Relaxed surfaces of Bi3Zn2Ta3O14 (R-3m)

Miller indices refer to the conventional cell with roughly a = 7.6 Å, c = 17.6 Å. A slab's termination, or an adsorbate's site, needn't be the most stable one. Unless it was free, the lattice is the bulk crystal's, which may come from another functional.

A (11-20) slab (9 Bi, 42 O, 9 Ta and 6 Zn atoms), relaxed in r2SCAN with the first 22 atoms held:
66
Lattice="7.2495 0 0 -0.4848 10.4111 0 0 0 24.7002" pbc="T T F"
O 6.692 1.249 11.194
O 0.073 9.162 11.194
O 3.822 1.339 11.42
O 2.942 9.072 11.42
Bi 1.691 2.603 11.634
Ta 5.316 2.603 11.634
Ta 1.449 7.808 11.634
Bi 5.074 7.808 11.634
O 6.809 3.866 11.848
O -0.045 6.545 11.848
O 3.94 3.957 12.074
O 2.825 6.454 12.074
Zn 0 0 13.506
Bi 3.625 0 13.506
O 1.495 1.11 13.506
O 5.419 1.966 13.506
O 1.668 4.24 13.506
Zn -0.242 5.206 13.506
Ta 3.382 5.206 13.506
O 5.097 6.171 13.506
O 1.346 8.445 13.506
O 5.27 9.301 13.506
O 3.854 3.685 7.245
O 2.911 6.726 7.245
O 6.774 3.773 7.621
O -0.009 6.638 7.621
Bi 2.008 2.383 7.872
Bi 4.756 8.028 7.872
Ta 5.282 2.666 8.061
Ta 1.483 7.745 8.061
O 6.476 1.12 8.301
O 3.844 1.334 8.306
O 2.92 9.077 8.306
O 0.289 9.291 8.301
Zn 3.382 5.206 8.529
O 1.95 4.02 9.257
Bi -0.242 5.206 9.285
O 4.815 6.391 9.257
Ta 0 0 9.685
O 1.646 1.12 9.734
O 5.118 9.291 9.734
Zn 3.625 0 9.818
O 5.175 3.367 9.755
O 1.59 7.044 9.755
O 3.958 3.957 14.932
O 2.806 6.454 14.932
O 6.886 3.905 15.173
O -0.121 6.506 15.173
Bi 1.616 2.847 15.309
Bi 5.149 7.564 15.309
Ta 5.271 2.644 15.565
Ta 1.494 7.767 15.565
O 3.943 1.306 15.774
O 2.822 9.105 15.774
O 6.919 1.374 15.883
O -0.154 9.037 15.883
Zn 3.382 5.206 16.94
O 1.837 4.224 16.96
O 4.928 6.187 16.96
Ta 0 0 17.103
Bi -0.242 5.206 17.096
Zn 3.625 0 17.231
O 5.34 3.365 17.244
O 1.425 7.046 17.244
O 1.681 0.277 17.839
O 5.084 10.134 17.839

A (11-20) slab (9 Bi, 42 O, 9 Ta and 6 Zn atoms), relaxed in r2SCAN with the first 30 atoms held:
66
Lattice="7.2495 0 0 -0.4848 10.4111 0 0 0 26.132" pbc="T T F"
O 6.809 3.866 10.98
O -0.045 6.545 10.98
Bi 1.691 2.603 11.194
Ta 5.316 2.603 11.194
Ta 1.449 7.808 11.194
Bi 5.074 7.808 11.194
O 3.822 1.339 11.408
O 2.942 9.072 11.408
O 6.692 1.249 11.634
O 0.073 9.162 11.634
Ta 0 0 13.066
Zn 3.625 0 13.066
O 1.715 0.966 13.066
O 5.213 3.24 13.066
O 1.888 4.095 13.066
Bi -0.242 5.206 13.066
Zn 3.382 5.206 13.066
O 4.877 6.316 13.066
O 1.552 7.172 13.066
O 5.05 9.445 13.066
O 6.692 1.249 14.498
O 0.073 9.162 14.498
O 3.822 1.339 14.724
O 2.942 9.072 14.724
Bi 1.691 2.603 14.938
Ta 5.316 2.603 14.938
Ta 1.449 7.808 14.938
Bi 5.074 7.808 14.938
O 6.809 3.866 15.152
O -0.045 6.545 15.152
O 3.283 7.918 7.518
O 3.749 4.842 7.553
O 3.289 1.716 7.859
Bi 6.594 7.784 8.069
O 1.068 6.15 8.212
Ta 3.011 6.431 8.415
Ta 3.638 3.314 8.677
O 5.21 6.55 9.079
O 1.821 3.715 9.193
Bi 2.822 10.311 9.248
O 5.371 2.489 9.256
O 1.057 8.559 9.35
O 5.483 9.23 9.363
Zn 0.279 4.999 9.568
O 1.554 0.916 9.743
Zn -0.482 10.406 9.927
O 2.834 6.656 10.368
O 3.833 3.843 10.671
O 3.833 3.843 15.461
O 2.834 6.656 15.764
Zn -0.482 10.406 16.205
O 1.554 0.916 16.389
Zn 0.279 4.999 16.564
O 1.057 8.559 16.782
O 5.483 9.23 16.769
O 5.371 2.489 16.876
O 1.821 3.715 16.939
Bi 2.822 10.311 16.884
O 5.21 6.55 17.053
Ta 3.638 3.314 17.455
Ta 3.011 6.431 17.717
O 1.068 6.15 17.92
Bi 6.594 7.784 18.063
O 3.289 1.716 18.273
O 3.749 4.842 18.579
O 3.283 7.918 18.614

A (21-31) slab (15 Bi, 70 O, 15 Ta and 10 Zn atoms), relaxed in r2SCAN with the first 42 atoms held:
110
Lattice="7.2495 0 0 2.8975 16.0592 0 0 0 26.8366" pbc="T T F"
Bi 1.691 1.222 11.35
Ta 5.316 1.222 11.35
Zn 3.14 9.251 11.35
Ta 6.765 9.251 11.35
O 8.479 10.191 11.575
O 6.809 2.4 11.852
O 3.94 2.436 12.093
O 4.728 12.402 12.105
O 8.652 13.234 12.304
O 7.205 5.005 12.477
O 7.322 7.703 12.451
Ta 1.449 6.284 12.563
Bi 5.074 6.284 12.563
O 2.942 7.562 12.65
Zn 2.898 14.313 12.563
Bi 6.522 14.313 12.563
O 2.825 4.864 12.676
O 4.392 15.393 12.822
O 5.419 0.166 13.022
O 6.207 10.132 13.033
O 3.338 10.167 13.274
O 1.668 2.377 13.552
Ta 3.382 3.316 13.777
Zn 7.007 3.316 13.777
Ta 4.831 11.346 13.777
Bi 8.456 11.346 13.777
O 5.097 4.256 14.002
O 6.325 12.525 14.28
O 1.346 6.467 14.532
O 3.455 12.56 14.521
O 5.27 7.299 14.732
O 3.94 1.768 14.878
O 6.72 15.13 14.904
Bi 1.691 0.349 14.991
Ta 5.316 0.349 14.991
Bi 3.14 8.378 14.991
Zn 6.765 8.378 14.991
O 6.809 1.627 15.077
O 9.589 14.989 15.103
O 8.259 9.458 15.249
O 4.934 10.29 15.449
O 2.825 4.197 15.46
O 3.902 2.998 7.231
Bi 2.115 1.517 7.518
O 3.985 0.45 7.64
O 6.678 0.427 7.587
O 6.747 3.215 7.641
Ta 5.378 1.915 7.746
O 5.243 9.224 7.674
Bi 3.25 10.325 7.746
Zn 6.548 10.525 8.051
O 8.319 11.067 8.129
O 2.538 5.572 8.171
O 5.057 11.959 8.172
O 7.059 6.114 8.266
O 2.597 8.384 8.425
O 8.42 14.172 8.636
O 4.619 15.594 8.635
Ta 1.483 6.906 8.838
Bi 5.251 7.45 8.889
Ta 2.745 15.159 8.939
Zn 3.446 4.082 8.985
Zn 6.601 15.072 8.984
O 2.154 2.523 9.376
O 5.283 2.132 9.582
Bi 6.873 4.224 9.6
O 7.203 8.299 9.634
O 4.943 4.957 9.898
O 3.361 10.761 9.892
O 3.363 13.503 9.859
Bi 8.508 12.153 10.008
Ta 4.875 12.255 10.039
O 6.291 13.518 10.2
O 6.224 10.814 10.283
O 6.794 0.014 10.544
O 1.682 6.365 10.583
O 3.841 0.043 10.785
O 4.941 8.394 10.982
O 7.134 4.273 15.618
O 8.551 12.299 15.947
Bi 5.207 5.254 16.189
Zn 6.532 13.405 16.153
Ta 2.985 13.415 16.324
Ta 1.39 5.38 16.379
O 4.605 14.42 16.405
O 2.734 6.661 16.792
O 5.247 0.673 16.944
O 6.386 8.893 16.9
O 2.169 1.143 17.186
Zn 3.166 2.829 17.244
O 7.079 6.358 17.197
Bi 8.246 10.58 17.237
Bi 6.939 2.441 17.345
O 3.322 9.24 17.345
O 6.381 11.67 17.268
O 4.981 3.435 17.429
Ta 4.903 10.393 17.421
O 3.688 11.928 17.377
O 1.621 4.058 17.726
O 6.866 14.485 17.765
O 9.482 14.176 17.926
Zn 2.955 7.617 18.503
Ta 6.476 7.852 18.515
Bi 5.173 15.514 18.542
Ta 8.356 15.691 18.498
O 4.855 6.981 18.872
O 6.904 0.727 18.977
O 5.629 9.602 19.039
O 8.263 7.91 19.115
O 4.063 0.188 19.627

A (10-11) slab (12 Bi, 56 O, 12 Ta and 8 Zn atoms), relaxed in r2SCAN with the first 34 atoms held:
88
Lattice="7.2495 0 0 -0.4848 12.8242 0 0 0 27.058" pbc="T T F"
Ta 1.449 3.06 11.637
Bi 5.074 3.06 11.637
Zn 3.14 6.266 11.637
Ta 6.765 6.266 11.637
Bi 1.206 9.472 11.637
Ta 4.831 9.472 11.637
Ta 2.898 12.678 11.637
Zn 6.522 12.678 11.637
O 0.073 4.416 12.071
O 3.455 10.828 12.071
O 5.097 0.638 12.201
O 2.942 4.211 12.201
O 1.23 7.05 12.201
O 6.325 10.623 12.201
O 2.825 0.032 13.529
O 1.346 2.484 13.529
O 6.207 6.444 13.529
O 4.728 8.896 13.529
O 3.338 6.385 13.765
O 6.72 12.797 13.765
O 5.27 3.178 14.029
O 1.403 9.59 14.029
Ta 1.449 0.874 14.677
Bi 5.074 0.874 14.677
Bi 3.14 4.08 14.677
Zn 6.765 4.08 14.677
Bi 1.206 7.286 14.677
Ta 4.831 7.286 14.677
Zn 2.898 10.492 14.677
Bi 6.522 10.492 14.677
O 1.01 4.981 15.325
O 4.392 11.393 15.325
O 2.942 1.774 15.588
O 6.325 8.187 15.588
O 0.741 4.396 7.2
O 3.694 11.288 7.251
O 1.143 7.248 7.793
O 6.479 10.434 7.913
O 1.987 1.173 8.312
O 5.347 7.521 8.387
Zn -0.255 8.565 8.36
Ta 1.35 5.488 8.478
Ta 4.923 11.482 8.524
Bi 0.174 2.208 8.645
Bi 1.073 11.695 8.561
O 6.776 0.048 8.703
Bi 5.203 5.407 8.704
Bi 3.255 8.345 8.687
O 3.155 5.99 8.959
Zn 3.56 1.735 9.099
O 4.941 2.936 9.376
O 1.294 9.501 9.412
O -0.021 5.888 9.744
O 1.532 3.775 9.757
O 4.627 10.045 9.754
O 3.667 12.551 9.762
O 0.096 1.787 10.913
O 4.996 5.576 10.919
O 3.419 8.143 10.931
O 1.12 12.034 10.853
O 2.893 1.738 11.196
O 6.264 8.156 11.212
O 3.421 8.151 15.702
O 1.274 12.003 15.731
O 4.91 5.613 15.765
O 0.155 1.521 15.902
O 6.457 3.787 16.676
O 5.075 1.165 16.93
O 3.275 3.924 17.044
O 1.19 7.548 17.046
O 6.645 10.666 16.987
Zn 3.086 1.981 17.572
Bi 1.186 4.849 17.611
Zn 6.468 7.975 17.566
Ta 1.054 11.768 17.601
Ta 4.998 4.874 17.651
O 2.239 10.274 17.709
Bi 4.639 11.12 17.689
Ta 6.626 1.97 17.758
Ta 2.873 8.074 17.982
O 4.738 8.997 18.027
O 3.622 6.27 18.115
O 2.762 0.181 18.161
O 1.144 2.722 18.189
O 6.288 6.109 18.214
O 0.019 0.167 18.32
O 5.428 3.227 18.749
O 2.223 8.205 19.585

A (01-12) slab (6 Bi, 28 O, 6 Ta and 4 Zn atoms), relaxed in r2SCAN with the first 18 atoms held:
44
Lattice="7.2495 0 0 0 7.488 0 0 0 27.3873" pbc="T T F"
O 5.904 0 11.655
O 4.307 2.086 12.282
O 4.307 5.402 12.282
O 7.177 2.312 12.373
O 7.177 5.176 12.373
O 1.98 0 12.511
O 2.199 3.744 12.656
Zn 0.485 0 13.621
Bi 4.11 0 13.621
Ta 0.485 3.744 13.621
Zn 4.11 3.744 13.621
O 6.02 3.744 14.587
O 6.24 0 14.732
O 1.042 2.312 14.87
O 1.042 5.176 14.87
O 3.912 2.086 14.961
O 3.912 5.402 14.961
O 2.315 0 15.587
O 5.586 0 7.552
O 2.251 0 8.004
Zn 0.25 0 8.375
Ta 4.039 0 8.529
O 7.207 1.477 9.643
O 7.207 6.011 9.643
O 4.212 1.425 9.748
O 4.212 6.063 9.748
O 5.671 3.744 10.526
Ta 5.968 1.88 10.94
Ta 5.968 5.608 10.94
Bi 2.41 1.922 11.304
Bi 2.41 5.566 11.304
Bi 5.721 1.955 16.24
Bi 5.721 5.533 16.24
Ta 2.373 1.84 16.397
Ta 2.373 5.648 16.397
O 2.694 3.744 16.568
O 3.888 1.54 17.501
O 5.615 3.744 17.507
O 3.888 5.948 17.501
O 0.966 2.05 17.687
O 0.966 5.438 17.687
Zn 3.938 3.744 18.374
Bi 0.743 3.744 19.043
O 2.653 3.744 19.654
